Relaxed point defects in Al2Te2Se (Cc)

Each is one defect in a periodic cell, named by the atoms that it adds and removes. Nearby atoms may have rearranged, and its site needn't be the most stable one. Unless it was free, the lattice is the bulk crystal's, which may come from another functional.

Zn in place of one Al atom (Al19Se10Te20Zn, charge +1), relaxed in r2SCAN+rVV10:
50
Lattice="-8.2877 0 -6.8308 -6.1914 10.6302 -0.0116 10.2867 3.5434 -6.7959" pbc="T T T"
Al -2.05 3.938 -10.99
Al -0.124 7.894 -11.012
Al -1.996 11.125 -11.035
Al -6.249 11.425 -11.002
Te -2.273 6.488 -10.264
Te -4.216 9.87 -10.327
Te -2.379 13.656 -10.315
Se -0.082 2.971 -10.176
Te 1.913 6.382 -10.247
Se -0.109 10.063 -10.173
Al 4.041 2.771 -7.655
Al -8.374 2.947 -7.686
Al -3.821 10.086 -7.736
Al -4.013 3.055 -7.611
Al -2.034 6.194 -7.636
Al 2.148 6.64 -7.587
Al -10.271 6.666 -7.61
Al 4.077 9.852 -7.616
Al 1.97 13.668 -7.612
Al -8.199 9.736 -7.456
Te -4.241 7.541 -7.03
Te -10.572 4.129 -6.86
Te -12.495 7.879 -6.896
Se -1.959 11.205 -6.893
Se -2.058 4.024 -6.795
Te 1.88 4.095 -6.844
Te -6.245 4.238 -6.817
Te 6.035 4.315 -6.789
Se -8.27 7.523 -6.772
Se 4.094 7.668 -6.805
Te -0.094 7.817 -6.823
Te -10.367 11.153 -6.829
Te 1.894 11.157 -6.805
Te -5.963 11.096 -6.477
Al -4.319 7.837 -4.424
Se -4.626 10.285 -4.343
Al -4.246 0.81 -4.158
Al -6.112 4.002 -4.169
Al 1.973 4.337 -4.184
Al 0.108 7.559 -4.175
Te -0.318 3.21 -3.459
Te -6.443 6.571 -3.472
Te 3.98 2.763 -3.412
Te -2.239 6.533 -3.441
Se 2.027 6.523 -3.372
Te -8.508 9.835 -3.426
Se -4.196 2.986 -3.331
Te -0.094 10.08 -3.284
Zn -0.187 0.643 -2.897
Se 0.004 0.573 -0.379

Zn in place of one Al atom (Al19Se10Te20Zn, atomic moments summing to 0.6 μB), loosely relaxed in r2SCAN+rVV10:
50
Lattice="-8.2877 0 -6.8308 -6.1914 10.6302 -0.0116 10.2867 3.5434 -6.7959" pbc="T T T"
Al -2.042 3.963 -10.995
Al -0.117 7.89 -11.01
Al -2.028 11.104 -11.008
Al -6.287 11.4 -11.013
Te 1.922 6.372 -10.254
Te -2.284 6.513 -10.275
Te -4.253 9.888 -10.262
Te -2.33 13.657 -10.317
Se -0.09 2.959 -10.2
Se -0.105 10.064 -10.193
Al 4.032 2.761 -7.656
Al -8.368 2.912 -7.683
Al -4.043 3.072 -7.605
Al -2.11 6.244 -7.634
Al 2.131 6.624 -7.592
Al -10.254 6.667 -7.626
Al -8.221 9.83 -7.592
Al 4.055 9.843 -7.62
Al -4.01 10.159 -7.612
Al 1.986 13.684 -7.636
Te -10.551 4.129 -6.857
Te 1.867 4.084 -6.851
Te -4.276 7.584 -6.925
Te -12.504 7.839 -6.878
Te -10.441 11.165 -6.875
Se -2.025 11.193 -6.918
Se -2.085 4.061 -6.816
Te -6.272 4.273 -6.826
Te 6.032 4.303 -6.802
Se -8.297 7.624 -6.817
Se 4.073 7.658 -6.809
Te -0.111 7.802 -6.841
Te 1.883 11.168 -6.825
Te -6.182 11.224 -6.622
Al -4.225 7.873 -4.284
Al -4.185 0.789 -4.203
Al -6.105 4.007 -4.181
Al 1.959 4.332 -4.184
Al 0.083 7.537 -4.188
Se -4.242 10.208 -4.023
Te -0.264 3.096 -3.456
Te -6.404 6.567 -3.468
Te 3.993 2.797 -3.416
Se -4.194 2.965 -3.357
Te -2.193 6.395 -3.438
Se 2.025 6.527 -3.397
Te -8.41 9.861 -3.444
Te -0.187 10.077 -3.413
Zn -6.132 11.136 -2.909
Se -0.006 0.565 -0.311

Zn in place of one Al atom (Al39Se20Te40Zn, charge -1), relaxed in r2SCAN+rVV10:
100
Lattice="12.3829 7.0868 0.0233 4.1925 0 13.6384 10.2867 -10.6302 -6.7959" pbc="T T T"
Al 12.53 -6.668 -4.157
Al 8.216 -6.318 -4.202
Al 18.659 -3.128 -4.165
Al 14.379 -2.769 -4.188
Te 10.245 -7.821 -3.413
Te 16.408 -4.287 -3.401
Se 8.2 -4.15 -3.353
Te 12.2 -4.108 -3.441
Te 18.413 -0.582 -3.428
Se 14.411 -7.629 -3.293
Se 20.582 -4.148 -3.337
Se 14.402 -0.597 -3.348
Al 10.432 -7.513 -0.779
Al 12.336 -4.318 -0.802
Al 16.615 -3.971 -0.765
Al 18.534 -0.778 -0.782
Al 6.109 -0.745 -0.799
Al 10.407 -0.417 -0.76
Al 12.349 2.768 -0.786
Al 16.613 3.131 -0.753
Te 16.356 -6.506 -0.026
Te 8.176 -6.355 -0.005
Te 10.165 -2.964 -0.033
Te 22.56 -2.962 -0.015
Se 6.163 -2.936 0.015
Te 14.364 -2.803 -0.002
Te 3.969 0.573 -0.049
Se 12.345 0.595 0.05
Te 16.36 0.58 -0.024
Te 8.164 0.735 0.013
Te 10.174 4.124 -0.029
Te 14.363 4.283 0.02
Se 12.317 -6.462 0.102
Se 18.532 -2.944 0.075
Al 16.497 -6.315 2.616
Al 14.565 -3.131 2.636
Al 10.297 -2.767 2.612
Al 22.683 -2.771 2.623
Zn 4.136 0.813 2.6
Al 16.482 0.781 2.62
Al 10.287 4.306 2.623
Al 8.364 0.384 2.661
Al 20.769 0.418 2.658
Al 14.559 3.997 2.679
Te 14.326 -7.679 3.381
Te 12.317 -4.295 3.407
Te 8.119 -4.128 3.366
Te 20.506 -4.12 3.389
Te 6.139 -0.759 3.395
Te 18.509 -0.738 3.42
Te 1.931 -0.578 3.36
Se 10.342 -0.597 3.437
Te 14.315 -0.589 3.378
Te 12.313 2.783 3.405
Te 8.111 2.948 3.367
Se 10.296 -7.702 3.481
Se 16.484 -4.149 3.474
Se 16.482 2.934 3.487
Al 14.467 -7.868 6.029
Al 8.238 -4.321 6.013
Al 20.631 -4.331 6.034
Al 12.522 -3.975 6.046
Al 14.439 -0.776 6.025
Al 6.344 -0.418 5.986
Al 8.244 2.763 6.009
Al 12.519 3.118 6.037
Al 14.437 6.288 5.982
Al 18.725 -7.554 6.071
Al 24.91 -3.962 6.072
Al 18.713 -0.428 6.06
Te 12.284 -6.516 6.79
Te 16.482 -6.357 6.83
Te 6.078 -2.958 6.777
Te 18.46 -2.967 6.799
Te 10.271 -2.811 6.808
Te 22.651 -2.807 6.834
Te 12.267 0.573 6.781
Te 4.078 0.725 6.78
Te 16.464 0.738 6.827
Te 10.268 4.285 6.804
Se 14.437 -10.027 6.901
Se 20.639 -6.488 6.888
Se 14.438 -2.942 6.879
Se 8.231 0.614 6.9
Se 20.634 0.597 6.887
Se 14.414 4.146 6.912
Al 6.2 -2.768 9.416
Al 4.287 0.411 9.407
Al 12.387 0.774 9.427
Al 10.469 3.966 9.442
Al 10.476 -3.118 9.451
Al 16.666 0.421 9.469
Te 8.225 -4.28 10.22
Te 14.413 -0.735 10.234
Te 10.219 -0.58 10.179
Te 8.23 2.804 10.211
Te 16.41 2.96 10.206
Te 14.419 6.348 10.229
Se 6.185 -0.614 10.291
Se 12.387 2.939 10.282
